Relaxed surfaces of ThHf2N2 (R-3m)

Miller indices refer to the conventional cell with roughly a = 3.4 Å, c = 23.7 Å. A slab's termination, or an adsorbate's site, needn't be the most stable one. Unless it was free, the lattice is the bulk crystal's, which may come from another functional.

A (0001) slab (4 Hf, 4 N and 2 Th atoms), relaxed in r2SCAN with the first 4 atoms held:
10
Lattice="3.3351 0 0 -1.6675 2.8882 0 0 0 30.6515" pbc="T T F"
Hf 0 0 13.342
N 1.668 0.963 14.442
Th 0 1.925 16.209
N 0 0 17.976
Th 0 0 7.937
N 1.668 0.963 9.578
Hf 0 1.925 10.703
Hf 1.668 0.963 19.006
Hf 0 1.925 21.924
N 0 0 22.512
